Relaxed structures from a DFT study of W(N(CH3)2)2 adsorbed on W(110)

They can include metastable forms and reference structures, such as a clean host or a free molecule. Learned potentials proposed many of the starting structures, and made any amorphous part.

A slab (C4H12N2W65), relaxed in rev-vdW-DF2 with the first 32 atoms held:
83
Lattice="10.9878 0 0 -3.6626 10.3594 0 0 0 25" pbc="T T F"
W 0 0 6
W 2.747 0 6
W 5.494 0 6
W 8.241 0 6
W -0.916 2.59 6
W 1.831 2.59 6
W 4.578 2.59 6
W 7.325 2.59 6
W -1.831 5.18 6
W 0.916 5.18 6
W 3.663 5.18 6
W 6.41 5.18 6
W -2.747 7.769 6
W 0 7.769 6
W 2.747 7.769 6
W 5.494 7.769 6
W 0.916 1.295 8.243
W 3.663 1.295 8.243
W 6.41 1.295 8.243
W 9.156 1.295 8.243
W 0 3.885 8.243
W 2.747 3.885 8.243
W 5.494 3.885 8.243
W 8.241 3.885 8.243
W -0.916 6.475 8.243
W 1.831 6.475 8.243
W 4.578 6.475 8.243
W 7.325 6.475 8.243
W -1.831 9.064 8.243
W 0.916 9.064 8.243
W 3.663 9.064 8.243
W 6.41 9.064 8.243
W 0 0 10.498
W 5.494 0 10.483
W 8.236 0.007 10.489
W 1.815 2.567 10.453
W 4.569 2.594 10.494
W 7.308 2.602 10.498
W 10.064 2.593 10.489
W -1.831 5.18 10.483
W 0.922 5.172 10.494
W 3.663 5.18 10.492
W 6.403 5.187 10.494
W -2.739 7.767 10.489
W 0.017 7.757 10.498
W 2.756 7.766 10.494
W 5.51 7.793 10.453
W -0.911 10.353 10.489
W 0.915 1.295 12.64
W 3.665 1.272 12.646
W -0.023 3.879 12.645
W 7.348 6.48 12.645
W 3.66 9.088 12.645
W 6.41 9.065 12.64
W 6.408 1.294 12.653
W 9.154 1.297 12.668
W 2.732 3.863 12.676
W 8.242 3.886 12.653
W -0.916 6.473 12.653
W 4.593 6.496 12.676
W -1.828 9.063 12.668
W 0.917 9.065 12.653
W 5.52 3.866 12.829
W 1.805 6.493 12.829
W 3.663 5.18 14.597
N 5.361 3.984 15.045
N 1.967 6.379 15.046
H 0.694 4.695 15.347
H 6.629 5.674 15.343
H 3.135 8.139 15.342
H 4.2 2.221 15.352
H 5.934 2.059 15.762
C 5.061 2.74 15.793
H 7.367 4.099 15.758
C 6.433 4.69 15.788
C 0.896 5.678 15.793
H -0.036 6.274 15.768
C 2.275 7.624 15.79
H 1.405 8.307 15.763
H 6.142 4.826 16.848
H 2.505 7.396 16.849
H 4.838 2.971 16.853
H 1.191 5.538 16.851

A slab (C4H12N2W65), relaxed in rev-vdW-DF2 with the first 32 atoms held:
83
Lattice="10.9878 0 0 -3.6626 10.3594 0 0 0 25" pbc="T T F"
W 0 0 6
W 2.747 0 6
W 5.494 0 6
W 8.241 0 6
W -0.916 2.59 6
W 1.831 2.59 6
W 4.578 2.59 6
W 7.325 2.59 6
W -1.831 5.18 6
W 0.916 5.18 6
W 3.663 5.18 6
W 6.41 5.18 6
W -2.747 7.769 6
W 0 7.769 6
W 2.747 7.769 6
W 5.494 7.769 6
W 0.916 1.295 8.243
W 3.663 1.295 8.243
W 6.41 1.295 8.243
W 9.156 1.295 8.243
W 0 3.885 8.243
W 2.747 3.885 8.243
W 5.494 3.885 8.243
W 8.241 3.885 8.243
W -0.916 6.475 8.243
W 1.831 6.475 8.243
W 4.578 6.475 8.243
W 7.325 6.475 8.243
W -1.831 9.064 8.243
W 0.916 9.064 8.243
W 3.663 9.064 8.243
W 6.41 9.064 8.243
W 2.743 0.001 10.481
W -0.906 2.62 10.457
W 1.835 2.588 10.481
W 4.577 2.596 10.479
W 7.349 2.598 10.484
W 0.923 5.187 10.496
W 3.666 5.185 10.491
W 6.427 5.171 10.505
W 9.153 5.184 10.493
W -0.007 7.763 10.496
W 2.751 7.765 10.493
W 5.477 7.778 10.505
W 8.238 7.764 10.491
W 1.822 10.329 10.457
W -3.661 10.353 10.48
W 4.555 10.351 10.484
W 6.317 1.31 12.64
W 9.248 1.28 12.64
W 0.002 3.882 12.625
W 0.914 9.067 12.625
W 0.959 1.286 12.665
W 3.619 1.304 12.665
W 2.746 3.892 12.664
W 5.446 3.899 12.652
W -0.926 6.459 12.658
W 1.842 6.49 12.658
W 4.576 6.495 12.666
W 7.327 6.454 12.666
W 6.458 9.05 12.652
W -1.831 9.057 12.664
W 8.211 3.826 12.852
W 3.693 9.123 12.852
W 7.783 1.295 14.604
N 8.047 3.378 15.057
N 3.853 9.571 15.057
H 5.946 3.724 15.27
H 5.954 9.224 15.277
H -0.84 3.226 15.387
H 1.752 9.723 15.38
C 9.264 3.691 15.847
C 6.895 3.977 15.771
H 6.992 5.078 15.798
H 4.906 7.87 15.801
C 5.003 8.971 15.775
C 2.634 9.259 15.844
H -1.569 4.784 15.891
H 2.48 8.167 15.889
H 6.84 3.601 16.812
H 5.054 9.346 16.816
H 9.163 3.31 16.882
H 2.732 9.642 16.878
